Relaxed point defects in BiAlO3 (R3c)

Each is one defect in a periodic cell, named by the atoms that it adds and removes. Nearby atoms may have rearranged, and its site needn't be the most stable one. Unless it was free, the lattice is the bulk crystal's, which may come from another functional.

O in place of one Bi atom (Al16Bi15O49, charge -1), loosely relaxed in r2SCAN:
80
Lattice="-5.3726 -9.3057 0 -10.7452 0 0 -5.3726 -3.1019 -8.9054" pbc="T T T"
O -10.806 -11.658 -8.828
Al -13.445 -10.796 -8.32
Al -10.754 -6.184 -8.169
Al -18.794 -10.951 -8.099
Al -16.118 -6.127 -8.126
O -11.615 -11.418 -7.635
O -17.17 -11.39 -7.246
O -13.546 -9.312 -7.186
O -8.358 -9.275 -7.238
O -17.426 -7.222 -7.229
O -12.064 -7.116 -7.194
O -14.696 -6.946 -7.16
O -9.298 -6.837 -7.171
O -10.998 -4.568 -7.224
O -9.178 -2.574 -7.192
O -5.558 -4.726 -6.964
O -14.403 -2.615 -6.885
Bi -7.926 -4.664 -6.787
Bi -16.056 -9.294 -6.738
Bi -10.703 -9.149 -6.748
Bi -13.38 -4.648 -6.729
Al -8.037 -7.76 -5.952
Al -10.704 -3.111 -5.965
Al -5.239 -3.137 -6.004
Al -13.429 -7.766 -5.918
O -10.581 -10.776 -5.096
O -6.921 -3.562 -5.127
O -15.868 -10.856 -4.964
O -17.536 -8.8 -5.014
O -7.74 -6.144 -5.007
O -9.484 -4.17 -5.005
O -12.248 -3.734 -5.022
O -12.144 -8.671 -4.928
O -14.908 -8.423 -4.924
O -9.537 -8.329 -4.941
O -13.275 -6.174 -4.924
O -14.894 -4.111 -4.787
Bi -16.055 -6.154 -4.564
Bi -13.468 -10.841 -4.503
Bi -10.73 -6.137 -4.507
Bi -13.449 -1.613 -4.545
Al -8.069 -4.652 -3.754
Al -16.135 -9.315 -3.682
Al -10.765 -9.32 -3.748
Al -13.451 -4.701 -3.648
O -6.501 -5.161 -2.86
O -9.341 -10.041 -2.8
O -5.709 -7.686 -2.773
O -9.305 -5.706 -2.783
O -11.911 -5.274 -2.778
O -8.295 -3.063 -2.808
O -12.082 -0.968 -2.766
O -6.69 -0.969 -2.758
O -14.675 -9.971 -2.708
O -11.033 -7.738 -2.69
O -13.603 -3.095 -2.698
O -14.664 -5.776 -2.609
Bi -8.002 -7.832 -2.385
Bi -13.327 -7.866 -2.349
Bi -5.361 -3.053 -2.288
Bi -10.739 -3.004 -2.199
Al -10.792 -6.193 -1.491
Al -5.49 -6.194 -1.536
Al -2.666 -1.533 -1.474
Al -8.105 -1.524 -1.439
O -7.087 -6.691 -0.704
O -8.074 -9.201 -0.608
O -12.464 -6.777 -0.573
O -6.776 -2.547 -0.555
O -13.189 -9.243 -0.499
O -5.174 -4.658 -0.506
O -10.608 -4.618 -0.546
O -12.158 -2.487 -0.456
O -9.469 -2.325 -0.477
O -4.164 -2.208 -0.508
O -9.651 -7.148 -0.409
O -4.529 -7.393 -0.196
Bi -10.605 -9.261 -0.09
Bi -13.419 -4.605 -0.086
Bi -8.137 -4.54 -0.063

O in place of one Bi atom (Al16Bi15O49, charge -3), loosely relaxed in r2SCAN:
80
Lattice="-5.3726 -9.3057 0 -10.7452 0 0 -5.3726 -3.1019 -8.9054" pbc="T T T"
Al -13.594 -10.792 -8.338
Al -18.855 -10.948 -8.165
Al -10.728 -6.212 -8.197
Al -16.121 -6.13 -8.151
O -11.186 -11.496 -7.36
O -14.853 -11.77 -7.29
O -17.273 -11.425 -7.282
O -13.745 -9.209 -7.307
O -17.403 -7.241 -7.262
O -10.989 -4.599 -7.257
O -8.283 -9.287 -7.203
O -12.033 -7.189 -7.241
O -14.653 -6.836 -7.194
O -9.258 -6.85 -7.242
O -12.601 -11.547 -7.04
O -5.603 -4.752 -6.967
O -14.346 -2.642 -6.901
Bi -16.127 -9.334 -6.753
Bi -10.663 -9.262 -6.817
Bi -13.357 -4.669 -6.787
Bi -7.869 -4.517 -6.797
Al -13.436 -7.788 -5.973
Al -8.041 -7.707 -5.971
Al -5.147 -3.174 -5.956
Al -10.729 -3.091 -5.995
O -12.158 -8.849 -5.081
O -15.95 -10.811 -4.987
O -10.416 -10.811 -4.983
O -17.542 -8.709 -4.972
O -14.916 -8.41 -4.98
O -9.557 -8.306 -5.011
O -13.154 -6.237 -4.952
O -7.771 -6.112 -5.041
O -9.409 -4.018 -5.034
O -12.225 -3.749 -5.047
O -14.804 -4.199 -4.886
O -6.785 -3.656 -4.944
Bi -18.793 -10.87 -4.569
Bi -16.093 -6.174 -4.541
Bi -10.724 -6.181 -4.542
Bi -8.035 -1.6 -4.524
Al -10.75 -9.311 -3.775
Al -8.036 -4.66 -3.759
Al -16.105 -9.313 -3.699
Al -13.399 -4.675 -3.717
O -11.031 -7.688 -2.866
O -14.639 -9.989 -2.752
O -9.255 -9.888 -2.805
O -9.308 -5.666 -2.837
O -6.523 -5.269 -2.788
O -11.893 -5.213 -2.798
O -2.88 -3.035 -2.785
O -6.632 -1.02 -2.795
O -17.412 -10.251 -2.745
O -5.558 -7.703 -2.749
O -14.646 -5.678 -2.717
O -8.264 -3.09 -2.749
Bi -7.983 -7.855 -2.322
Bi -5.38 -3.124 -2.311
Bi -13.538 -7.767 -2.231
Bi -10.729 -3.013 -2.218
Al -10.765 -6.192 -1.586
Al -8.094 -1.543 -1.475
Al -2.671 -1.526 -1.488
Al -5.394 -6.266 -1.443
O -8.019 -9.232 -0.576
O -9.55 -7.181 -0.633
O -12.251 -6.805 -0.605
O -6.953 -6.779 -0.551
O -10.534 -4.629 -0.574
O -6.766 -2.54 -0.563
O -4.191 -2.189 -0.576
O -13.181 -9.29 -0.511
O -14.809 -7.149 -0.48
O -5.165 -4.621 -0.55
O -12.177 -2.537 -0.498
O -9.499 -2.276 -0.505
Bi -10.738 -9.288 -0.123
Bi -13.415 -4.707 -0.086
Bi -8.143 -4.576 -0.093

O in place of one Bi atom (Al16Bi15O49, charge -5), loosely relaxed in r2SCAN:
80
Lattice="-5.3726 -9.3057 0 -10.7452 0 0 -5.3726 -3.1019 -8.9054" pbc="T T T"
Al -19.431 -11.067 -8.173
Al -13.402 -10.915 -8.186
Al -16.165 -6.146 -8.166
Al -10.747 -6.146 -8.205
O -10.454 -11.186 -7.894
O -8.406 -9.35 -7.263
O -12.093 -7.129 -7.26
O -9.322 -6.902 -7.265
O -9.423 -2.562 -7.329
O -17.195 -11.357 -7.164
O -13.633 -9.275 -7.229
O -17.459 -7.24 -7.219
O -14.714 -6.908 -7.177
O -11.017 -4.603 -7.193
O -5.58 -4.673 -7.073
Bi -10.767 -9.245 -6.872
Bi -7.916 -4.426 -6.772
O -7.082 -2.38 -6.783
Bi -16.167 -9.282 -6.726
Bi -13.339 -4.763 -6.737
O -14.137 -2.762 -6.66
Al -5.278 -2.941 -6.414
Al -8.1 -7.723 -5.957
Al -10.722 -3.093 -5.987
Al -13.462 -7.811 -5.921
O -10.493 -10.83 -5.089
O -15.845 -10.813 -4.979
O -17.582 -8.798 -5.03
O -12.21 -8.822 -4.971
O -14.932 -8.407 -4.953
O -9.591 -8.364 -5.027
O -9.404 -3.991 -5.016
O -12.189 -3.755 -4.974
O -13.104 -6.26 -4.948
O -7.97 -6.209 -4.944
O -14.792 -4.248 -4.895
O -6.785 -3.939 -4.858
Bi -10.649 -6.208 -4.556
Bi -5.446 -5.907 -4.633
Bi -13.471 -1.661 -4.632
Bi -13.424 -10.881 -4.531
Al -10.726 -9.31 -3.788
Al -16.096 -9.295 -3.69
Al -13.408 -4.7 -3.718
Al -8.068 -4.663 -3.704
O -10.9 -7.683 -2.869
O -9.262 -9.959 -2.81
O -14.703 -5.705 -2.829
O -9.354 -5.573 -2.762
O -11.935 -5.283 -2.768
O -2.898 -3.084 -2.77
O -12.003 -1.007 -2.757
O -14.609 -9.947 -2.749
O -5.632 -7.758 -2.697
O -6.58 -5.309 -2.726
O -8.242 -3.056 -2.739
O -6.606 -0.969 -2.738
Bi -7.911 -7.867 -2.269
Bi -13.41 -7.682 -2.322
Bi -5.393 -3.004 -2.28
Bi -10.779 -3.012 -2.234
Al -10.69 -6.163 -1.563
Al -5.396 -6.239 -1.543
Al -8.139 -1.519 -1.452
Al -2.684 -1.542 -1.494
O -14.638 -6.914 -0.704
O -12.077 -6.909 -0.657
O -7.885 -9.254 -0.558
O -9.459 -7.171 -0.557
O -5.166 -4.605 -0.571
O -6.802 -2.517 -0.551
O -4.198 -2.178 -0.571
O -13.352 -9.245 -0.453
O -6.911 -6.773 -0.524
O -10.554 -4.623 -0.526
O -12.191 -2.574 -0.525
O -9.541 -2.286 -0.525
Bi -10.901 -9 -0.087
Bi -13.515 -4.783 -0.083
Bi -8.129 -4.633 -0.05

O in place of one Bi atom (Al16Bi15O49, charge -2, atomic moments summing to 0.8 μB), relaxed in r2SCAN:
80
Lattice="-5.3726 -9.3057 0 -10.7452 0 0 -5.3726 -3.1019 -8.9054" pbc="T T T"
Al -13.33 -10.882 -8.152
Al -10.758 -6.205 -8.151
Al -18.766 -10.941 -8.122
Al -16.124 -6.102 -8.136
O -8.336 -9.268 -7.286
O -17.206 -11.405 -7.233
O -13.669 -9.251 -7.218
O -17.409 -7.206 -7.216
O -12.033 -7.203 -7.21
O -14.667 -6.844 -7.169
O -9.256 -6.797 -7.194
O -11.003 -4.595 -7.207
O -9.277 -2.558 -7.17
O -11.934 -11.364 -7.076
O -5.611 -4.689 -6.996
O -14.483 -2.543 -6.939
Bi -10.808 -9.355 -6.751
Bi -7.922 -4.644 -6.766
Bi -16.097 -9.295 -6.73
Bi -13.481 -4.586 -6.734
Al -8.086 -7.764 -5.958
Al -10.731 -3.113 -5.957
Al -5.351 -3.081 -6.048
Al -13.439 -7.749 -5.942
O -15.89 -10.827 -4.967
O -10.494 -10.811 -4.953
O -17.56 -8.788 -5.019
O -12.177 -8.775 -4.988
O -14.939 -8.369 -4.952
O -9.569 -8.345 -4.967
O -7.791 -6.15 -4.998
O -9.509 -4.135 -4.963
O -12.271 -3.708 -5.02
O -6.916 -3.661 -4.978
O -13.203 -6.189 -4.939
O -14.866 -4.132 -4.886
Bi -16.105 -6.172 -4.572
Bi -10.727 -6.14 -4.548
Bi -13.476 -1.593 -4.534
Bi -8.079 -1.585 -4.523
Al -16.144 -9.295 -3.683
Al -10.74 -9.317 -3.741
Al -13.442 -4.692 -3.681
Al -8.071 -4.652 -3.727
O -11.048 -7.72 -2.759
O -5.697 -7.654 -2.812
O -9.317 -5.694 -2.772
O -11.902 -5.248 -2.79
O -6.535 -5.19 -2.791
O -8.308 -3.059 -2.76
O -6.677 -0.976 -2.763
O -14.652 -9.948 -2.738
O -9.296 -9.944 -2.736
O -14.67 -5.739 -2.677
O -2.896 -3.074 -2.73
O -12.056 -0.967 -2.739
Bi -13.311 -7.862 -2.367
Bi -8.053 -7.809 -2.255
Bi -5.368 -3.068 -2.269
Bi -10.728 -2.997 -2.217
Al -5.471 -6.189 -1.563
Al -10.788 -6.182 -1.508
Al -2.657 -1.519 -1.462
Al -8.096 -1.528 -1.436
O -12.399 -6.783 -0.596
O -6.982 -6.73 -0.574
O -13.133 -9.246 -0.515
O -8.009 -9.231 -0.508
O -9.587 -7.179 -0.509
O -5.128 -4.661 -0.53
O -10.579 -4.62 -0.535
O -6.775 -2.57 -0.545
O -12.17 -2.515 -0.473
O -9.5 -2.281 -0.494
O -4.172 -2.198 -0.518
O -15.795 -8.602 -0.4
O -15.088 -7.423 -0.442
Bi -10.596 -9.285 -0.067
Bi -13.422 -4.599 -0.066
Bi -8.147 -4.603 -0.051

O in place of one Bi atom (Al16Bi15O49, charge -4, atomic moments summing to 0.9 μB), loosely relaxed in r2SCAN:
80
Lattice="-5.3726 -9.3057 0 -10.7452 0 0 -5.3726 -3.1019 -8.9054" pbc="T T T"
Al -18.909 -10.929 -8.196
Al -13.43 -10.892 -8.17
Al -10.791 -6.212 -8.197
Al -16.194 -6.123 -8.176
O -10.086 -11.619 -7.604
O -17.037 -11.296 -7.358
O -13.756 -9.235 -7.253
O -17.482 -7.223 -7.267
O -12.122 -7.155 -7.254
O -11.062 -4.581 -7.264
O -9.313 -2.641 -7.258
O -8.333 -9.272 -7.233
O -14.745 -6.873 -7.198
O -9.311 -6.792 -7.221
O -5.733 -4.739 -7.018
Bi -10.808 -9.595 -6.891
O -12.275 -11.326 -6.831
Bi -16.149 -9.234 -6.774
Bi -13.402 -4.709 -6.777
Bi -8.032 -4.701 -6.801
O -13.754 -2.555 -6.661
Al -5.472 -3.147 -6.086
Al -13.444 -7.796 -5.952
Al -8.127 -7.763 -5.969
Al -10.732 -3.08 -6.005
O -15.909 -10.801 -4.997
O -10.428 -10.84 -5.015
O -12.2 -8.832 -5.019
O -17.557 -8.717 -4.988
O -9.581 -8.333 -4.971
O -13.206 -6.203 -4.985
O -7.862 -6.151 -5.026
O -14.899 -4.166 -5.011
O -9.499 -4.1 -5.018
O -12.227 -3.744 -5.023
O -14.936 -8.357 -4.946
O -6.902 -3.708 -4.922
Bi -18.818 -10.867 -4.581
Bi -13.403 -10.889 -4.581
Bi -5.378 -6.132 -4.561
Bi -10.725 -6.21 -4.543
Al -10.746 -9.29 -3.781
Al -13.43 -4.646 -3.761
Al -16.106 -9.298 -3.692
Al -8.09 -4.658 -3.736
O -11.031 -7.702 -2.811
O -9.351 -5.676 -2.809
O -14.716 -5.618 -2.812
O -6.591 -5.276 -2.763
O -11.946 -5.241 -2.801
O -2.924 -3.038 -2.803
O -6.623 -1.034 -2.802
O -14.62 -9.922 -2.739
O -9.274 -9.875 -2.742
O -5.584 -7.689 -2.741
O -8.329 -3.079 -2.75
O -12.013 -0.946 -2.716
Bi -7.973 -7.86 -2.25
Bi -13.512 -7.754 -2.284
Bi -5.407 -3.085 -2.308
Bi -10.756 -3.029 -2.239
Al -10.764 -6.2 -1.565
Al -5.414 -6.221 -1.495
Al -8.131 -1.53 -1.481
Al -2.671 -1.535 -1.482
O -9.502 -7.197 -0.572
O -14.736 -6.982 -0.6
O -12.24 -6.788 -0.599
O -10.557 -4.633 -0.572
O -5.195 -4.593 -0.554
O -6.813 -2.543 -0.58
O -4.211 -2.176 -0.569
O -7.925 -9.25 -0.523
O -13.195 -9.246 -0.519
O -6.879 -6.797 -0.466
O -12.207 -2.576 -0.533
O -9.544 -2.264 -0.51
Bi -10.689 -9.223 -0.131
Bi -13.487 -4.771 -0.11
Bi -8.172 -4.608 -0.073

Al in place of one O atom (Al17Bi16O47, charge +1), loosely relaxed in r2SCAN:
80
Lattice="-5.3726 -9.3057 0 -10.7452 0 0 -5.3726 -3.1019 -8.9054" pbc="T T T"
Al -18.808 -10.852 -8.248
Al -16.123 -6.181 -8.203
Al -10.773 -6.248 -8.196
Al -13.332 -10.934 -8.074
O -17.356 -11.546 -7.272
O -17.478 -7.201 -7.297
O -9.298 -6.944 -7.296
O -14.678 -2.627 -7.304
O -14.811 -11.606 -7.188
O -11.875 -11.461 -7.155
O -19.048 -9.358 -7.222
O -12.032 -7.204 -7.234
O -13.592 -9.281 -7.148
O -14.708 -6.811 -7.141
O -10.862 -4.651 -7.142
O -5.642 -4.663 -7.106
Bi -15.908 -9.528 -6.952
Bi -13.297 -4.524 -6.873
Bi -10.71 -9.317 -6.841
Bi -7.923 -4.941 -6.517
Al -8.092 -7.918 -6.144
Al -13.349 -7.795 -6.016
Al -5.374 -3.092 -5.965
Al -10.684 -3.104 -5.943
O -10.447 -10.801 -5.067
O -9.569 -8.339 -5.053
O -14.775 -4.053 -5.054
O -16.048 -10.759 -4.995
O -12.148 -8.803 -5.029
O -14.878 -8.394 -5.009
Bi -15.57 -6.161 -5.013
O -13.298 -6.184 -5.009
O -12.225 -3.73 -5.038
O -6.882 -8.469 -4.861
O -9.45 -3.995 -4.882
O -6.847 -3.633 -4.861
Bi -18.728 -10.848 -4.53
Bi -13.388 -10.801 -4.535
Bi -10.686 -6.147 -4.521
Al -10.775 -9.342 -3.859
Al -16.089 -9.287 -3.76
Al -7.057 -7.088 -3.663
Al -13.399 -4.603 -3.739
Al -8.108 -4.458 -3.614
O -11.009 -7.68 -2.868
O -6.759 -5.458 -2.857
O -9.317 -10.06 -2.845
O -14.631 -9.902 -2.778
O -5.584 -7.691 -2.814
O -14.734 -5.597 -2.841
O -9.425 -5.539 -2.773
O -11.97 -5.225 -2.795
O -13.62 -3.033 -2.802
O -6.632 -1.005 -2.835
O -17.407 -10.244 -2.746
O -8.279 -2.995 -2.621
Bi -13.46 -7.694 -2.348
Bi -5.329 -3.073 -2.326
Bi -10.711 -2.979 -2.304
Bi -8.804 -8.016 -1.988
Al -5.423 -6.229 -1.574
Al -10.858 -5.985 -1.486
Al -2.651 -1.565 -1.474
Al -8.058 -1.514 -1.491
O -13.171 -9.19 -0.628
O -14.89 -7.206 -0.591
O -12.296 -6.727 -0.583
O -5.285 -4.615 -0.637
O -10.599 -4.416 -0.601
O -4.158 -2.242 -0.595
O -12.176 -2.516 -0.534
O -6.71 -2.37 -0.51
O -9.59 -2.025 -0.496
O -7.81 -9.341 -0.374
O -6.893 -6.814 -0.448
O -9.566 -6.64 -0.28
Bi -13.416 -4.551 -0.172
Bi -16.142 -9.278 -0.124
Bi -8.046 -4.874 -0.145
Bi -5.447 -0.174 -0.1

Al in place of one O atom (Al17Bi16O47, charge +3), loosely relaxed in r2SCAN:
80
Lattice="-5.3726 -9.3057 0 -10.7452 0 0 -5.3726 -3.1019 -8.9054" pbc="T T T"
Bi -10.756 -3.198 -8.894
Al -18.839 -10.885 -8.247
Al -16.091 -6.246 -8.213
Al -10.733 -6.232 -8.179
Al -13.429 -10.899 -8.083
O -13.673 -9.228 -7.253
O -17.44 -7.291 -7.345
O -14.749 -2.613 -7.306
O -17.429 -11.618 -7.239
O -11.926 -11.443 -7.197
O -8.364 -9.383 -7.241
O -12.028 -7.191 -7.242
O -9.276 -6.925 -7.244
O -10.888 -4.625 -7.163
O -14.865 -11.574 -7.086
O -14.693 -6.811 -7.126
O -5.634 -4.7 -7.049
Bi -13.266 -4.439 -6.866
Bi -15.934 -9.426 -6.848
Bi -10.727 -9.349 -6.81
Bi -7.858 -4.926 -6.57
Al -8.117 -7.951 -6.181
Al -13.362 -7.756 -6.039
Al -10.703 -3.068 -5.861
Al -5.399 -3.035 -5.945
Bi -15.522 -6.067 -5.061
O -10.461 -10.754 -5.04
O -16.224 -10.677 -4.953
O -12.19 -8.773 -5.01
O -14.925 -8.419 -5.037
O -9.598 -8.324 -5.043
O -13.272 -6.169 -4.995
O -14.787 -3.987 -5
O -12.238 -3.709 -4.994
O -6.889 -3.479 -4.908
O -6.997 -8.329 -4.819
O -9.499 -3.987 -4.833
Bi -10.622 -6.222 -4.59
Bi -13.462 -10.654 -4.527
Bi -13.389 -1.602 -4.474
Al -7.092 -6.692 -3.904
Al -10.775 -9.312 -3.779
Al -16.228 -9.198 -3.71
Al -13.303 -4.649 -3.695
Al -8.012 -4.295 -3.718
O -8.773 -5.962 -3.379
O -5.774 -7.545 -2.886
O -6.555 -5.191 -2.889
O -12.098 -10.276 -2.833
O -10.864 -7.666 -2.78
O -14.592 -5.646 -2.765
O -11.743 -5.235 -2.799
O -13.562 -3.058 -2.755
O -17.523 -10.136 -2.665
O -9.402 -10.035 -2.694
O -14.743 -9.809 -2.726
O -8.364 -2.993 -2.586
Bi -13.505 -7.767 -2.342
Bi -5.34 -3.062 -2.311
Bi -10.712 -3.029 -2.284
Bi -8.396 -8.092 -2.078
Al -5.414 -6.212 -1.62
Al -8.067 -1.529 -1.453
Al -10.91 -6.236 -1.423
Al -2.685 -1.636 -1.412
O -10.4 -4.602 -0.661
O -13.178 -9.247 -0.564
O -14.953 -7.318 -0.646
O -5.285 -4.663 -0.591
O -9.617 -7.17 -0.493
O -12.374 -6.768 -0.548
O -6.965 -6.834 -0.55
O -12.141 -2.588 -0.51
O -6.729 -2.455 -0.52
O -4.141 -2.339 -0.529
O -9.59 -2.065 -0.457
O -8.059 -9.352 -0.352
Bi -7.884 -4.738 -0.165
Bi -2.733 -4.587 -0.181
Bi -16.128 -9.299 -0.096

Al in place of one O atom (Al17Bi16O47, charge +5), loosely relaxed in r2SCAN:
80
Lattice="-5.3726 -9.3057 0 -10.7452 0 0 -5.3726 -3.1019 -8.9054" pbc="T T T"
Al -16.131 -6.243 -8.256
Al -18.853 -10.828 -8.182
Al -10.772 -6.213 -8.153
Al -13.442 -10.853 -8.032
O -17.389 -7.293 -7.261
O -17.402 -11.559 -7.174
O -11.97 -11.555 -7.189
O -8.373 -9.283 -7.174
O -9.261 -6.802 -7.245
O -14.763 -2.548 -7.228
O -13.7 -9.246 -7.15
O -12.013 -7.2 -7.133
O -14.711 -6.797 -7.113
O -5.652 -4.718 -7.097
O -10.935 -4.613 -7.148
O -9.347 -2.524 -7.047
Bi -13.272 -4.341 -6.909
Bi -10.666 -9.326 -6.752
Bi -8.011 -4.532 -6.818
Bi -16.022 -9.308 -6.735
Al -13.376 -7.798 -5.957
Al -8.137 -7.758 -6.042
Al -5.392 -3.021 -5.935
Al -10.707 -3.082 -5.821
Bi -15.572 -6.015 -5.249
O -10.51 -10.772 -4.966
O -14.927 -8.406 -4.985
O -9.634 -8.311 -5.035
O -7.946 -6.166 -4.951
O -14.827 -4.025 -5.007
O -12.266 -3.712 -4.969
O -6.882 -3.643 -5.011
O -16.042 -10.76 -4.913
O -12.178 -8.693 -4.865
O -13.337 -6.182 -4.93
O -6.874 -8.507 -4.809
O -9.553 -4.174 -4.773
Bi -10.883 -6.211 -4.689
Bi -18.752 -10.852 -4.472
Bi -13.393 -10.659 -4.446
Al -6.838 -6.963 -3.815
Al -7.957 -4.432 -3.849
Al -16.136 -9.315 -3.661
Al -10.746 -9.269 -3.74
Al -13.423 -4.619 -3.664
O -10.67 -7.503 -2.757
O -6.899 -5.467 -2.759
O -11.875 -5.262 -2.778
O -2.959 -3.011 -2.776
O -14.632 -9.859 -2.701
O -9.304 -9.893 -2.707
O -5.624 -7.693 -2.736
O -14.708 -5.608 -2.68
O -8.292 -3.054 -2.691
O -12.06 -0.958 -2.675
O -6.621 -0.959 -2.712
Bi -13.646 -7.631 -2.32
Bi -10.704 -3.053 -2.307
Bi -5.385 -3.039 -2.265
Bi -8.444 -7.988 -2.018
Al -5.469 -6.22 -1.503
Al -2.694 -1.622 -1.461
Al -10.976 -6.218 -1.378
Al -8.085 -1.529 -1.433
O -10.416 -4.632 -0.656
O -4.22 -2.252 -0.559
O -14.955 -7.269 -0.542
O -12.392 -6.804 -0.505
O -5.371 -4.643 -0.536
O -12.21 -2.617 -0.498
O -6.808 -2.495 -0.458
O -9.624 -2.12 -0.513
O -13.22 -9.294 -0.425
O -7.987 -9.344 -0.407
O -9.625 -7.191 -0.406
O -6.961 -6.851 -0.439
Bi -16.127 -9.264 -0.093
Bi -7.876 -4.707 -0.094
Bi -2.747 -4.576 -0.081
Bi -5.492 -0.051 -0.001

Al in place of one O atom (Al17Bi16O47, charge -1), loosely relaxed in r2SCAN:
80
Lattice="-5.3726 -9.3057 0 -10.7452 0 0 -5.3726 -3.1019 -8.9054" pbc="T T T"
Al -18.805 -10.879 -8.245
Al -16.15 -6.205 -8.234
Al -10.783 -6.241 -8.192
Al -13.359 -10.936 -8.092
O -17.341 -11.501 -7.257
O -17.471 -7.226 -7.276
O -14.718 -7.03 -7.304
O -9.298 -6.938 -7.289
O -14.696 -2.623 -7.29
O -14.819 -11.637 -7.207
O -11.893 -11.497 -7.171
O -8.323 -9.352 -7.244
O -12.033 -7.221 -7.234
O -13.561 -9.331 -7.107
O -10.836 -4.654 -7.138
O -5.614 -4.684 -7.084
Bi -15.902 -9.471 -6.92
Bi -10.763 -9.314 -6.843
Bi -13.44 -4.587 -6.755
Bi -8.009 -4.949 -6.489
Al -8.097 -7.939 -6.116
Al -13.337 -7.801 -5.977
Al -10.712 -3.083 -5.952
Al -5.395 -3.054 -5.945
O -10.513 -10.743 -5.087
O -9.594 -8.342 -5.06
Bi -15.59 -6.072 -5.148
O -15.983 -10.745 -4.992
O -12.165 -8.811 -4.996
O -14.888 -8.322 -5.001
O -12.199 -3.723 -5.001
O -17.623 -8.537 -4.861
O -13.004 -6.246 -4.916
O -9.436 -3.928 -4.872
O -14.723 -3.735 -4.883
O -6.823 -3.645 -4.838
Bi -10.725 -6.173 -4.557
Bi -13.423 -10.846 -4.524
Bi -13.484 -1.645 -4.54
Al -10.798 -9.333 -3.831
Al -6.874 -6.996 -3.791
Al -16.138 -9.301 -3.745
Al -13.381 -4.616 -3.694
Al -8.112 -4.484 -3.578
O -9.331 -10.068 -2.843
O -14.632 -9.888 -2.783
O -10.984 -7.668 -2.848
O -14.701 -5.613 -2.84
O -6.734 -5.408 -2.769
O -11.927 -5.192 -2.767
O -6.641 -1.011 -2.814
O -5.586 -7.739 -2.731
O -9.396 -5.543 -2.722
O -13.546 -3.056 -2.694
O -12.031 -0.958 -2.718
O -8.286 -2.985 -2.627
Bi -13.53 -7.705 -2.378
Bi -5.354 -3.094 -2.309
Bi -10.782 -3.01 -2.328
Bi -8.686 -7.958 -2.091
Al -5.444 -6.236 -1.552
Al -10.848 -6.037 -1.5
Al -2.656 -1.566 -1.456
Al -8.062 -1.52 -1.471
O -13.18 -9.201 -0.617
O -14.888 -7.209 -0.58
O -12.303 -6.741 -0.589
O -5.213 -4.63 -0.613
O -10.631 -4.443 -0.626
O -4.174 -2.219 -0.574
O -12.167 -2.501 -0.495
O -6.718 -2.414 -0.514
O -9.584 -2.052 -0.482
O -7.828 -9.326 -0.401
O -6.888 -6.837 -0.434
O -9.555 -6.685 -0.268
Bi -13.44 -4.606 -0.161
Bi -5.422 -9.281 -0.135
Bi -8.134 -4.859 -0.139
Bi -5.428 -0.146 -0.075

Al in place of one O atom (Al17Bi16O47, charge -3), relaxed in r2SCAN:
80
Lattice="-5.3726 -9.3057 0 -10.7452 0 0 -5.3726 -3.1019 -8.9054" pbc="T T T"
Al -18.827 -10.951 -8.239
Al -13.449 -10.885 -8.158
Al -16.131 -6.257 -8.152
Al -10.73 -6.242 -8.223
O -8.431 -9.377 -7.394
O -17.391 -7.411 -7.326
O -9.226 -6.864 -7.33
O -14.75 -2.642 -7.296
O -17.373 -11.483 -7.166
O -11.968 -11.477 -7.182
O -13.588 -9.242 -7.215
O -12.011 -7.164 -7.224
O -10.906 -4.603 -7.209
O -14.826 -11.65 -7.145
O -14.652 -6.776 -7.135
O -5.668 -4.667 -7.092
Bi -10.859 -9.34 -6.874
Bi -16.067 -9.455 -6.792
Bi -13.379 -4.718 -6.723
Bi -8.022 -4.839 -6.596
Al -8.088 -8.055 -6.228
Al -13.402 -7.733 -5.998
Al -10.737 -3.085 -5.886
Al -5.394 -3.078 -5.924
O -9.657 -8.465 -5.202
O -10.477 -10.782 -5.066
O -17.628 -9.034 -5.131
O -12.19 -8.754 -4.996
O -14.958 -8.418 -5.027
O -13.221 -6.158 -4.98
O -14.78 -3.983 -4.976
O -12.214 -3.738 -4.963
O -15.925 -10.822 -4.876
O -9.475 -3.9 -4.865
O -6.827 -3.403 -4.753
Bi -15.891 -6.265 -4.734
Al -7.69 -6.449 -4.556
Bi -10.356 -6.256 -4.625
Bi -13.462 -1.67 -4.551
Bi -13.445 -10.765 -4.546
Al -10.736 -9.296 -3.814
Al -16.171 -9.32 -3.704
Al -13.362 -4.694 -3.707
Al -8.024 -4.344 -3.539
O -11.998 -10.238 -2.798
O -9.274 -9.961 -2.823
O -10.704 -7.653 -2.825
O -5.615 -7.637 -2.833
O -17.445 -10.179 -2.665
O -14.651 -9.75 -2.671
O -14.655 -5.624 -2.688
O -11.947 -5.234 -2.653
O -13.56 -3.078 -2.713
O -8.368 -2.814 -2.684
O -9.377 -5.232 -2.502
O -6.641 -4.915 -2.373
Bi -5.389 -3.021 -2.355
Bi -8.091 -7.899 -2.335
Bi -13.484 -7.754 -2.327
Bi -10.742 -3.274 -2.312
Al -10.742 -6.189 -1.5
Al -5.391 -6.175 -1.546
Al -2.668 -1.573 -1.461
Al -8.088 -1.497 -1.443
O -14.88 -7.336 -0.647
O -12.24 -6.843 -0.567
O -6.768 -2.55 -0.562
O -4.211 -2.174 -0.573
O -13.125 -9.268 -0.532
O -9.474 -7.105 -0.477
O -6.872 -6.812 -0.523
O -5.063 -4.682 -0.457
O -10.547 -4.578 -0.46
O -12.179 -2.544 -0.46
O -7.985 -9.348 -0.362
O -9.575 -2.085 -0.431
Bi -8.039 -4.775 -0.224
Bi -13.434 -4.659 -0.247
Bi -10.803 -0.11 -0.058
Bi -5.273 -0.029 -0.013
